Relaxed structures from a DFT study of interstitial Mo in Al5Mo (R-3c)

They can include metastable forms and reference structures, such as a clean host or a free molecule. Learned potentials proposed many of the starting structures, and made any amorphous part.

A periodic cell (Al160Mo33), relaxed in r2SCAN:
193
Lattice="9.8071 5.6621 8.7374 -9.8071 5.6621 8.7374 0 -11.3243 8.7374" pbc="T T T"
Al -1.587 -0.051 2.177
Al 0.775 1.408 2.186
Al 0.004 -2.829 4.317
Al -2.434 1.396 4.292
Al 2.446 1.415 4.308
Mo -0.002 -5.658 4.37
Mo 2.446 -1.415 4.369
Al 0.007 -0.008 4.433
Mo -0.005 2.834 4.375
Al -3.24 -0.048 6.517
Al -0.835 1.458 6.548
Al -3.309 2.731 6.494
Al -0.841 -7.026 6.556
Al 1.61 -5.706 6.554
Al -0.762 -4.235 6.562
Al 1.596 -2.776 6.562
Al -0.853 -1.438 6.563
Al 4.048 -1.449 6.555
Al 1.672 -0.004 6.56
Al -5.733 1.428 6.557
Al 4.058 1.464 6.554
Al 1.604 2.779 6.567
Al 6.482 2.849 6.609
Al -5.665 4.224 6.557
Al -0.755 4.243 6.587
Mo -2.511 1.312 8.629
Al -2.546 4.152 8.57
Al 0.007 -8.494 8.68
Mo -2.449 -7.078 8.737
Mo 2.441 -7.076 8.742
Al -2.461 -4.272 8.684
Al 2.438 -4.236 8.678
Mo 4.893 -2.817 8.731
Al -2.529 -1.485 8.74
Al -4.918 -0.039 8.681
Al -0.026 0.044 8.715
Al 4.896 0.007 8.681
Mo 2.486 1.41 8.729
Al -7.353 4.23 8.675
Al 2.487 4.247 8.664
Al 7.386 4.262 8.686
Mo -4.899 5.636 8.747
Al -0.005 -5.661 8.8
Mo -0.024 -2.8 8.763
Al 2.445 -1.402 8.794
Mo 7.359 1.431 8.751
Al -4.936 2.77 8.787
Al 0.007 2.836 8.828
Al 4.918 2.832 8.803
Mo 0.001 5.713 8.828
Al -1.326 4.36 10.736
Al -1.597 -8.457 10.919
Al 3.286 -8.458 10.923
Al -4.035 -7.114 10.928
Al 0.836 -7.128 10.927
Al -1.68 -5.698 10.938
Al 3.202 -5.66 10.924
Al -4.073 -4.22 10.933
Al 0.842 -4.227 10.93
Al 5.724 -4.175 10.917
Al -1.621 -2.981 10.94
Al 3.292 -2.872 10.921
Al -4.168 -1.453 10.928
Al 5.678 -1.41 10.92
Al -1.617 -0.357 10.916
Al -6.518 0.049 10.927
Al 3.32 0.017 10.918
Al -4.02 1.321 10.937
Al 0.947 1.283 10.913
Al -8.962 1.381 10.92
Al 5.769 1.37 10.928
Mo -1.466 2.046 10.874
Al -6.562 2.824 10.925
Al 3.296 2.789 10.934
Al 8.145 2.829 10.921
Al -3.97 4.206 10.902
Al -8.954 4.283 10.918
Al 1.123 4.276 10.914
Al 5.782 4.282 10.916
Al -6.49 5.598 10.925
Al 3.394 5.638 10.923
Al 0.829 -1.491 10.956
Al -4.123 7.058 10.96
Al -1.344 6.596 11.224
Al 4.88 -5.633 13.049
Al -4.905 2.842 13.037
Al -0.046 2.853 12.956
Mo -4.896 -8.494 13.099
Mo 4.861 -8.452 13.121
Al -4.906 -5.675 13.059
Al -0.008 -5.666 13.072
Mo -2.461 -4.273 13.13
Mo 2.445 -4.247 13.114
Mo 7.345 -4.213 13.111
Al -2.5 -1.487 13.092
Al -7.362 -1.415 13.053
Al 2.447 -1.415 13.07
Al 7.352 -1.396 13.055
Mo -4.94 -0.022 13.128
Mo -0.012 -0.023 13.097
Mo 4.9 0 13.105
Al -2.487 1.379 13.128
Al 4.925 2.827 13.053
Mo 2.499 4.25 13.113
Mo 7.365 4.233 13.092
Mo -2.473 4.36 13.126
Al 2.505 7.074 13.066
Al -2.443 -7.089 13.178
Al 2.433 -7.071 13.174
Al -4.929 -2.85 13.185
Al -0.016 -2.845 13.182
Al 4.9 -2.811 13.163
Al -7.361 1.421 13.167
Al 2.451 1.42 13.173
Al 7.371 1.411 13.164
Al -4.922 5.643 13.163
Al 0.083 5.62 13.184
Al 4.928 5.649 13.164
Al -2.631 7.182 13.226
Al 4.129 -7.056 15.289
Al -3.301 -5.609 15.299
Al 1.596 -5.607 15.31
Al 6.514 -5.59 15.298
Al -5.752 -4.306 15.305
Al -0.861 -4.296 15.331
Al 4.071 -4.277 15.279
Al -8.12 -2.836 15.294
Al -3.231 -2.841 15.322
Al 1.672 -2.828 15.3
Al 6.596 -2.816 15.288
Al -5.747 -1.375 15.307
Al -0.856 -1.362 15.289
Al 4.05 -1.37 15.294
Al -3.308 -0.025 15.273
Al 1.587 -0.044 15.291
Al 6.507 -0.042 15.292
Al -5.687 1.432 15.284
Al -0.791 1.43 15.272
Al 4.124 1.408 15.285
Al 6.505 2.837 15.274
Al -3.304 2.89 15.259
Al 1.575 2.872 15.259
Al -0.858 4.203 15.272
Al 4.057 4.179 15.286
Al 1.706 5.65 15.302
Al -3.242 5.666 15.331
Al -0.862 7.101 15.274
Al 1.594 8.427 15.269
Al -0.762 9.893 15.266
Al -4.909 -2.831 17.429
Al -0.023 -2.812 17.428
Al 4.93 -2.822 17.409
Mo -2.486 -1.337 17.442
Al 2.439 1.419 17.406
Al -2.484 1.464 17.385
Al -0.003 5.663 17.407
Mo 4.928 -5.657 17.467
Al -7.353 -4.262 17.539
Al 2.519 -4.246 17.493
Al 7.375 -4.243 17.526
Mo 2.45 -1.414 17.483
Al -4.923 0.03 17.527
Al -0.016 0.018 17.52
Al 4.897 -0.007 17.532
Mo -0.009 2.84 17.47
Mo 4.879 2.799 17.471
Al 2.445 4.235 17.532
Al -2.456 4.264 17.522
Mo 2.438 7.066 17.471
Al 0.004 8.489 17.518
Al -2.464 -4.242 17.598
Al 5.71 -4.237 19.65
Al 1.046 -4.129 19.607
Al -1.633 -2.372 19.636
Al -4.118 -1.423 19.649
Al -1.713 0.182 19.626
Al 3.365 -2.75 19.656
Al 0.895 -1.386 19.667
Al 3.235 0.024 19.657
Al 0.84 1.485 19.656
Al 3.282 2.789 19.665
Al -1.613 2.856 19.663
Al 0.774 4.261 19.657
Al -1.599 5.715 19.656
Mo -0.041 -2.882 21.756
Al -0.024 0.007 21.772
Mo 2.443 1.407 21.846
Al 2.454 -1.42 21.908
Al -2.499 -1.345 21.914
Al -0.001 2.843 21.906
Al 1.603 0.039 24.023
Al -0.835 1.373 24.022
Mo 0.006 -0.004 26.203

A periodic cell (Al160Mo33), relaxed in r2SCAN:
193
Lattice="9.8071 5.6621 8.7374 -9.8071 5.6621 8.7374 0 -11.3243 8.7374" pbc="T T T"
Al 0.774 -1.303 2.187
Al -0.013 -2.801 4.316
Al -2.444 1.444 4.296
Al 2.444 1.443 4.313
Mo -2.441 -1.421 4.36
Mo 2.43 -1.382 4.375
Al -0.005 0.033 4.434
Mo -4.899 2.832 4.371
Al -0.746 -4.255 6.534
Al -3.155 0.009 6.478
Al -3.273 -2.787 6.559
Al 1.614 -2.761 6.569
Al -0.825 -1.45 6.551
Al 1.695 0.014 6.55
Al -5.716 1.47 6.578
Al -0.828 1.477 6.553
Al 4.063 1.469 6.558
Al -3.289 2.808 6.559
Al 1.611 2.803 6.562
Al 6.516 2.792 6.563
Al -0.775 4.239 6.554
Al 4.138 4.244 6.556
Al -4.822 -0.192 8.455
Mo -2.486 1.351 8.641
Al -0.015 -8.48 8.683
Mo -2.445 -7.08 8.729
Mo 2.448 -7.076 8.74
Al -2.444 -4.25 8.672
Al 2.454 -4.246 8.672
Mo 0.008 -2.84 8.73
Al 0.021 0.01 8.667
Al 4.9 -0.007 8.675
Mo 2.495 1.403 8.72
Al 2.481 4.237 8.677
Al -7.373 4.281 8.664
Al 7.351 4.26 8.674
Al 0.004 -5.657 8.785
Al -2.394 -1.408 8.81
Al 2.459 -1.414 8.796
Mo -7.324 1.398 8.831
Mo 7.362 1.415 8.751
Al 0.038 2.792 8.79
Al 4.919 2.829 8.792
Al -4.877 2.913 8.811
Al -2.409 4.195 8.759
Mo 0.005 5.651 8.754
Al -5.261 0.995 10.543
Al 0.761 -9.88 10.917
Al -1.607 -8.431 10.917
Al 3.286 -8.425 10.923
Al -4.053 -7.117 10.922
Al 0.838 -7.102 10.921
Al -1.68 -5.652 10.916
Al 3.214 -5.656 10.914
Al -4.054 -4.202 10.915
Al 0.837 -4.195 10.919
Al 5.717 -4.224 10.919
Al -6.511 -2.89 10.944
Al -1.613 -2.865 10.914
Al 3.281 -2.876 10.915
Al -4.145 -1.388 10.87
Al 0.743 -1.374 10.91
Al 5.648 -1.429 10.92
Al 3.27 0.047 10.92
Al 8.142 0.036 10.929
Al -1.543 0.224 10.893
Al 0.842 1.445 10.906
Al 5.731 1.36 10.912
Al 3.252 2.825 10.923
Al 8.081 2.853 10.918
Al -6.76 3.002 10.919
Mo -1.251 3.288 10.945
Al 5.74 4.3 10.925
Al 0.994 4.353 10.944
Al -3.99 4.531 10.928
Al 3.339 5.641 10.934
Al 8.178 5.644 10.914
Al -6.519 5.681 10.928
Al -1.562 5.8 10.951
Al -3.321 2.113 11.066
Al -7.21 -0.151 11.175
Al -4.897 -5.664 13.045
Al -0.003 -5.655 13.048
Al -2.451 -1.37 12.988
Al 2.449 -1.43 13.037
Al 7.358 -1.435 13.042
Mo -9.749 -0.013 13.046
Mo -4.935 0.022 13.034
Al 4.934 2.816 13.039
Al -4.966 2.868 13.013
Mo 0.005 -8.484 13.099
Mo 4.899 -8.478 13.11
Al 4.892 -5.666 13.05
Mo 2.452 -4.251 13.102
Mo 7.347 -4.266 13.108
Mo -2.453 -4.246 13.102
Al -4.879 -2.82 13.148
Mo 0.034 -0.035 13.136
Mo 4.909 -0.009 13.096
Al 0.103 2.847 13.093
Mo 2.52 4.267 13.137
Al -2.483 7.087 13.084
Al 2.471 7.066 13.074
Mo -0.005 8.457 13.101
Al -2.447 -7.065 13.171
Al 2.447 -7.067 13.167
Al -0.004 -2.824 13.154
Al 4.899 -2.841 13.161
Al -7.382 -1.582 13.181
Al -2.291 1.436 13.243
Al 2.467 1.407 13.169
Al 7.364 1.407 13.166
Al -7.37 1.489 13.205
Mo -2.494 4.263 13.175
Al 0.022 5.613 13.175
Al -4.912 5.697 13.175
Al 4.919 5.671 13.167
Al 4.057 4.128 15.242
Al -5.668 -7.066 15.285
Al -3.275 -5.634 15.306
Al 1.6 -5.621 15.294
Al 6.505 -5.623 15.286
Al -5.738 -4.287 15.278
Al -0.834 -4.292 15.287
Al 4.056 -4.293 15.289
Al 8.949 -4.306 15.296
Al -8.143 -2.878 15.333
Al -3.213 -2.834 15.272
Al 1.681 -2.837 15.286
Al 6.59 -2.833 15.284
Al -5.738 -1.362 15.285
Al -0.852 -1.387 15.279
Al 4.067 -1.388 15.284
Al 8.974 -1.367 15.272
Al -8.189 -0.054 15.286
Al -3.306 -0.056 15.262
Al 1.628 -0.063 15.294
Al 6.515 -0.051 15.286
Al -5.662 1.411 15.273
Al -0.718 1.401 15.311
Al 4.145 1.385 15.285
Al -3.314 2.86 15.296
Al 1.627 2.873 15.309
Al -5.732 4.215 15.284
Al -0.847 4.179 15.299
Al -3.229 5.666 15.312
Al 1.724 5.66 15.33
Al -0.843 7.098 15.296
Al 1.617 8.42 15.307
Al -0.768 9.895 15.279
Al -4.91 -2.821 17.403
Al 0.005 -2.844 17.41
Al 4.907 -2.833 17.414
Al -2.46 1.382 17.397
Al 2.452 1.392 17.417
Al 0.003 5.634 17.414
Mo 4.91 -5.66 17.474
Mo -4.911 -5.637 17.465
Mo 9.799 -5.65 17.466
Al 2.459 -4.255 17.526
Al -7.353 -4.234 17.534
Al -2.461 -4.238 17.514
Al 7.352 -4.237 17.526
Mo -2.457 -1.424 17.463
Mo 2.459 -1.428 17.474
Al -4.913 -0.003 17.512
Al -0.004 -0.031 17.534
Al 4.913 -0.016 17.531
Mo -4.907 2.819 17.476
Mo -0.026 2.792 17.464
Mo 4.897 2.776 17.457
Al -2.464 4.232 17.538
Al -0.015 8.53 17.501
Al 2.452 4.212 17.578
Al -1.687 2.719 19.643
Al 0.653 7.138 19.613
Al -4.134 -4.161 19.653
Al 0.827 -4.215 19.653
Al 5.683 -4.235 19.656
Al -1.603 -2.762 19.652
Al 3.309 -2.796 19.662
Al 0.853 -1.472 19.661
Al -4.067 -1.435 19.654
Al -1.693 -0.011 19.651
Al 3.231 -0.014 19.659
Al 0.839 1.409 19.655
Al 0.561 4.095 19.653
Al -0.009 -0.035 21.786
Mo 2.44 1.373 21.85
Al -2.462 -1.425 21.898
Al 2.452 -1.441 21.904
Al -0.031 2.77 21.91
Al 1.601 0.03 24.022

A periodic cell (Al160Mo33), relaxed in r2SCAN:
193
Lattice="9.8071 5.6621 8.7374 -9.8071 5.6621 8.7374 0 -11.3243 8.7374" pbc="T T T"
Al -1.605 -0.022 2.184
Al 0.756 1.382 2.169
Al 0.015 -2.875 4.305
Al 0.076 -0.097 4.343
Al -2.475 1.425 4.309
Al 2.469 1.386 4.312
Mo -2.433 -1.391 4.39
Mo 0.05 2.73 4.352
Al 1.72 -0.033 6.545
Al -0.849 0.981 6.458
Al -3.463 2.732 6.535
Al 1.586 -5.707 6.564
Al -0.769 -4.302 6.572
Al 1.627 -2.81 6.558
Al -0.829 -1.606 6.554
Al -3.292 -0.053 6.573
Al 4.077 1.463 6.557
Al 1.587 2.751 6.559
Al 6.516 2.798 6.551
Al -5.771 4.218 6.562
Al -1.009 3.365 6.73
Al -0.03 -8.51 8.684
Mo 2.441 -7.085 8.738
Al -2.438 -4.259 8.71
Al 2.453 -4.267 8.684
Mo -4.89 -2.825 8.738
Al 0.046 -0.056 8.695
Al -4.902 0.007 8.688
Al 4.915 -0.001 8.68
Mo -7.351 1.419 8.732
Mo 2.476 1.402 8.737
Mo 7.358 1.422 8.74
Mo -2.399 1.46 8.664
Al -7.388 4.248 8.688
Al -2.498 4.295 8.696
Al 2.452 4.268 8.654
Al 7.352 4.261 8.682
Al -0.02 -5.684 8.826
Mo 0.012 -2.853 8.751
Al -2.431 -1.421 8.797
Al 2.474 -1.434 8.803
Al -4.919 2.84 8.793
Al 4.909 2.837 8.793
Mo -4.955 5.663 8.756
Al 0.098 2.77 8.9
Al 0.868 -7.206 10.879
Al 3.212 -5.688 10.929
Al -4.044 -4.177 10.929
Al 0.85 -4.186 10.911
Al -6.513 -2.86 10.909
Al -1.59 -2.891 10.946
Al 3.307 -2.882 10.928
Al -4.118 -1.406 10.92
Al 0.779 -1.427 10.938
Al 5.679 -1.42 10.922
Al -6.497 0.044 10.919
Al 3.313 0.041 10.923
Al -1.591 0.066 10.896
Al 8.198 0.051 10.924
Al -4.037 1.375 10.903
Al 0.891 1.352 10.942
Al 5.749 1.372 10.918
Al -6.582 2.823 10.918
Al -1.681 2.849 10.908
Al 8.117 2.844 10.929
Al 3.228 2.854 10.907
Al -8.962 4.251 10.895
Al -4.066 4.295 10.926
Al 0.855 4.333 10.915
Al 5.75 4.298 10.924
Al -6.528 5.608 10.922
Al -1.6 5.624 10.912
Al 3.297 5.638 10.912
Al -4.153 7.07 10.935
Al -1.647 -8.408 10.991
Al -3.999 -7.119 10.987
Al -1.729 -5.717 11.005
Al 0.126 -5.713 12.9
Al -4.922 -5.671 13.031
Al 4.907 -5.668 13.042
Al -7.375 -1.411 13.04
Al 2.469 -1.403 13.048
Al 7.356 -1.416 13.047
Al -4.892 2.821 13.042
Al 4.918 2.836 13.044
Al 0.028 2.871 13.027
Al -2.452 7.081 13.042
Al 2.436 7.088 13.04
Mo 2.464 -4.241 13.096
Al -4.957 -2.826 13.118
Al -2.426 -1.392 13.051
Mo -9.802 -0.004 13.103
Mo -4.897 0.002 13.108
Mo 4.913 0.006 13.106
Mo 0.027 0.063 13.076
Al -2.437 1.426 13.143
Mo -7.335 4.215 13.102
Mo -2.442 4.253 13.105
Mo 2.461 4.261 13.1
Mo -4.897 8.491 13.107
Mo 4.846 8.464 13.078
Al 2.478 -7.122 13.173
Mo -2.436 -4.189 13.182
Al 0.023 -2.8 13.204
Al 4.909 -2.838 13.165
Al -7.345 1.4 13.16
Al 2.482 1.445 13.16
Al 7.362 1.417 13.168
Al -4.901 5.654 13.169
Al 0 5.684 13.154
Al 4.89 5.66 13.152
Mo -2.423 -7.102 13.352
Al -1.097 -5.675 15.064
Al -3.467 -2.732 15.233
Al 4.133 -7.075 15.291
Al -3.577 -5.619 15.271
Al 1.562 -5.612 15.26
Al 6.509 -5.615 15.288
Al -5.834 -4.279 15.286
Al 4.051 -4.292 15.287
Al 8.946 -4.29 15.289
Al -8.158 -2.83 15.286
Al 1.683 -2.815 15.311
Al 6.583 -2.834 15.286
Al 4.077 -1.373 15.29
Al 8.96 -1.389 15.288
Al -5.805 -1.348 15.286
Al -0.813 -1.01 15.275
Al -3.337 0.018 15.293
Al 1.662 -0.001 15.279
Al 6.522 -0.048 15.292
Al -5.679 1.429 15.289
Al 4.16 1.412 15.298
Al -0.742 1.569 15.261
Al -3.29 2.892 15.285
Al 1.627 2.898 15.287
Al 6.513 2.851 15.295
Al -5.73 4.195 15.294
Al 4.061 4.199 15.29
Al -0.835 4.258 15.291
Al -3.22 5.675 15.287
Al 1.669 5.662 15.289
Al -0.855 7.13 15.287
Al 4.009 7.096 15.271
Al 1.579 8.45 15.292
Al -1.074 -3.409 15.55
Mo -0.009 -5.618 17.445
Al -4.958 -2.84 17.427
Al 4.915 -2.813 17.421
Mo -2.413 -1.481 17.385
Al -2.431 1.417 17.404
Al 2.485 1.438 17.418
Al 0.002 5.676 17.422
Mo 4.908 -5.655 17.47
Al -7.386 -4.258 17.531
Al -2.53 -4.289 17.537
Al 2.463 -4.248 17.52
Mo 2.482 -1.381 17.475
Mo 7.361 -1.413 17.461
Al -4.905 -0.009 17.535
Al 0.045 0.07 17.541
Mo -4.894 2.822 17.477
Mo 0.014 2.856 17.481
Al -2.446 4.254 17.534
Al 2.457 4.263 17.53
Al -0.019 8.489 17.526
Mo -0.009 11.315 17.461
Al 7.356 -4.228 17.55
Al 0.148 -2.72 17.566
Al 4.934 -0.006 17.556
Al 5.652 -4.247 19.641
Al -1.597 -2.799 19.644
Al 3.298 -2.769 19.644
Al -4.049 -1.478 19.637
Al -1.689 -0.017 19.631
Al 0.773 -4.239 19.667
Al -6.513 -2.818 19.661
Al 0.87 -1.402 19.701
Al 3.242 0.008 19.654
Al -4.053 1.454 19.651
Al 0.85 1.481 19.666
Al -1.609 2.784 19.653
Al 0.764 4.257 19.655
Al 0.849 7.027 19.652
Mo -0.008 -2.822 21.849
Al -0.027 0.013 21.788
Mo -2.451 1.409 21.833
Mo 2.436 1.415 21.83
Al -2.457 -1.416 21.883
Al 2.426 -1.417 21.895
Al -0.011 2.83 21.896
Al -0.788 -1.414 24.023
Al 1.575 0.04 24.02

A periodic cell (Al160Mo33), relaxed in r2SCAN:
193
Lattice="9.8071 5.6621 8.7374 -9.8071 5.6621 8.7374 0 -11.3243 8.7374" pbc="T T T"
Al -1.597 -0.019 2.189
Al 0.791 1.387 2.167
Al 0.005 -2.816 4.318
Al -2.554 1.397 4.271
Al 2.524 1.377 4.315
Mo -0.002 -5.647 4.373
Mo -2.445 -1.385 4.377
Al 0.013 0.003 4.437
Mo 0.195 2.77 4.355
Al -0.749 -4.226 6.549
Al -3.298 -2.761 6.546
Al -0.911 1.59 6.519
Al -5.689 4.233 6.546
Al -0.847 -7.003 6.581
Al 1.614 -2.781 6.562
Al 4.063 -1.462 6.563
Al -0.832 -1.439 6.563
Al -3.223 -0.008 6.574
Al 1.679 0.01 6.555
Al 4.109 1.427 6.571
Al 1.68 2.737 6.571
Al -3.343 2.757 6.581
Al 4.169 4.201 6.57
Al -0.549 4.271 6.731
Al -0.013 -8.482 8.701
Al 0.089 -5.668 8.733
Al -2.438 -4.209 8.651
Al 2.49 -4.243 8.676
Mo -4.915 -2.794 8.736
Al -4.91 0.017 8.685
Al 0.003 0.006 8.661
Al 4.917 -0.012 8.693
Mo -7.355 1.421 8.742
Mo 7.367 1.42 8.747
Al -7.353 4.248 8.683
Al -2.437 4.225 8.686
Al 2.468 4.22 8.691
Al 7.368 4.258 8.685
Mo -4.893 5.648 8.731
Mo 4.91 5.624 8.732
Mo -2.51 -7.029 8.814
Mo 0.005 -2.848 8.759
Al -2.454 -1.396 8.798
Al 2.457 -1.42 8.804
Mo -2.457 1.397 8.763
Mo 2.478 1.395 8.757
Al -4.9 2.836 8.795
Al 0.023 2.786 8.817
Al 4.926 2.82 8.814
Mo 0.026 5.673 8.792
Al -1.366 -5.449 10.803
Al 3.292 -8.471 10.934
Al 0.905 -7.13 10.906
Al 3.254 -5.669 10.92
Al -4.067 -4.151 10.891
Al 0.93 -4.165 10.928
Al 5.749 -4.202 10.925
Al 3.33 -2.863 10.934
Al -6.525 -2.835 10.93
Al -1.598 -2.793 10.938
Al -4.135 -1.39 10.923
Al 0.783 -1.405 10.925
Al 5.684 -1.413 10.928
Al -1.602 0.048 10.931
Al 3.311 0.033 10.931
Al -6.514 0.056 10.927
Al 8.2 0.06 10.929
Al -8.963 1.386 10.929
Al -4.06 1.379 10.932
Al 0.857 1.355 10.936
Al 5.752 1.372 10.928
Al -6.583 2.832 10.922
Al -1.683 2.823 10.929
Al 3.233 2.817 10.933
Al 8.126 2.846 10.934
Al -8.958 4.289 10.922
Al -4.057 4.273 10.919
Al 0.845 4.259 10.938
Al 5.759 4.315 10.928
Al -6.49 5.598 10.911
Al -1.638 5.585 10.924
Al 3.279 5.596 10.931
Al 0.678 7.011 10.948
Al -4.134 7.061 10.916
Al -1.607 -8.401 10.983
Al -3.281 -6.55 11.75
Al 4.943 -5.69 13.033
Mo -2.473 -4.253 13.025
Al 4.913 2.848 13.041
Al -2.446 7.065 13.048
Al 0.061 -5.673 13.074
Al -5.125 -5.591 13.082
Mo 2.47 -4.254 13.108
Mo 7.36 -4.242 13.11
Al -7.367 -1.398 13.053
Al -2.452 -1.419 13.06
Al 2.458 -1.424 13.064
Al 7.363 -1.392 13.054
Mo -4.904 0.003 13.113
Mo 0.009 -0.01 13.115
Mo 4.913 0.002 13.106
Al -4.9 2.829 13.052
Al -0.003 2.811 13.054
Mo -7.342 4.24 13.11
Mo -2.447 4.232 13.119
Mo 2.447 4.227 13.118
Al 2.41 6.994 13.13
Mo -4.869 8.478 13.11
Al 2.515 -7.09 13.185
Al -4.908 -2.805 13.163
Al 0.008 -2.849 13.181
Al 4.923 -2.831 13.169
Al -7.35 1.431 13.167
Al -2.451 1.406 13.174
Al 2.448 1.4 13.168
Al 7.359 1.433 13.169
Al -4.883 5.644 13.165
Al -0.022 5.629 13.187
Al 4.885 5.682 13.155
Mo -1.984 -7.396 13.551
Al -3.304 -5.735 15.178
Al 4.056 -4.389 15.211
Al -8.196 -5.599 15.308
Al 1.663 -5.606 15.322
Al 6.533 -5.608 15.302
Al -0.864 -4.356 15.281
Al -5.736 -4.283 15.309
Al -3.212 -2.893 15.273
Al -8.128 -2.817 15.309
Al 1.72 -2.835 15.314
Al 6.656 -2.798 15.27
Al -5.734 -1.381 15.293
Al -0.835 -1.391 15.296
Al 4.072 -1.339 15.29
Al -3.285 -0.065 15.291
Al 1.614 -0.06 15.31
Al -8.17 -0.033 15.275
Al 6.524 -0.034 15.288
Al -5.654 1.414 15.291
Al -0.765 1.405 15.293
Al 4.126 1.469 15.254
Al -3.292 2.869 15.296
Al 1.6 2.878 15.29
Al -0.849 4.193 15.304
Al 4.058 4.229 15.292
Al 1.666 5.644 15.319
Al -3.211 5.659 15.297
Al -0.84 7.123 15.296
Al 4.054 7.135 15.278
Al -3.27 8.447 15.299
Al 1.599 8.447 15.304
Al 4.899 -3.037 17.174
Al 0.005 -2.856 17.41
Al -4.885 -2.845 17.418
Al 4.895 0.18 17.433
Al -2.454 1.412 17.414
Al 2.419 1.46 17.409
Al -0.009 5.673 17.428
Mo -9.8 -5.662 17.471
Al -2.459 -4.304 17.499
Al 2.441 -4.285 17.546
Al -7.338 -4.246 17.537
Mo -7.33 -1.415 17.469
Mo -2.446 -1.437 17.466
Mo 2.509 -1.426 17.541
Al -4.884 -0.012 17.53
Al -0.005 0.006 17.524
Mo -4.891 2.824 17.479
Mo -0.011 2.84 17.474
Al -2.449 4.251 17.538
Al 2.445 4.268 17.539
Al 0 8.5 17.539
Al 7.381 -4.221 17.564
Al 4.816 -1.632 19.132
Al 5.593 -4.187 19.592
Al -1.641 -2.819 19.647
Al -4.058 -1.484 19.647
Al 0.725 -1.431 19.637
Al -1.71 -0.002 19.656
Al 3.028 0.119 19.662
Al 0.771 1.515 19.667
Al -1.632 2.802 19.66
Al 0.757 4.266 19.664
Al 2.901 -2.947 19.797
Mo 4.796 -2.796 21.74
Mo 0.002 -2.836 21.832
Al -0.021 0.023 21.791
Al -2.441 -1.427 21.903
Al 2.38 -1.405 21.926
Mo 2.397 1.459 21.859
Al -0.018 2.866 21.917
Al -0.761 -1.414 24.028
Al -0.825 1.378 24.037
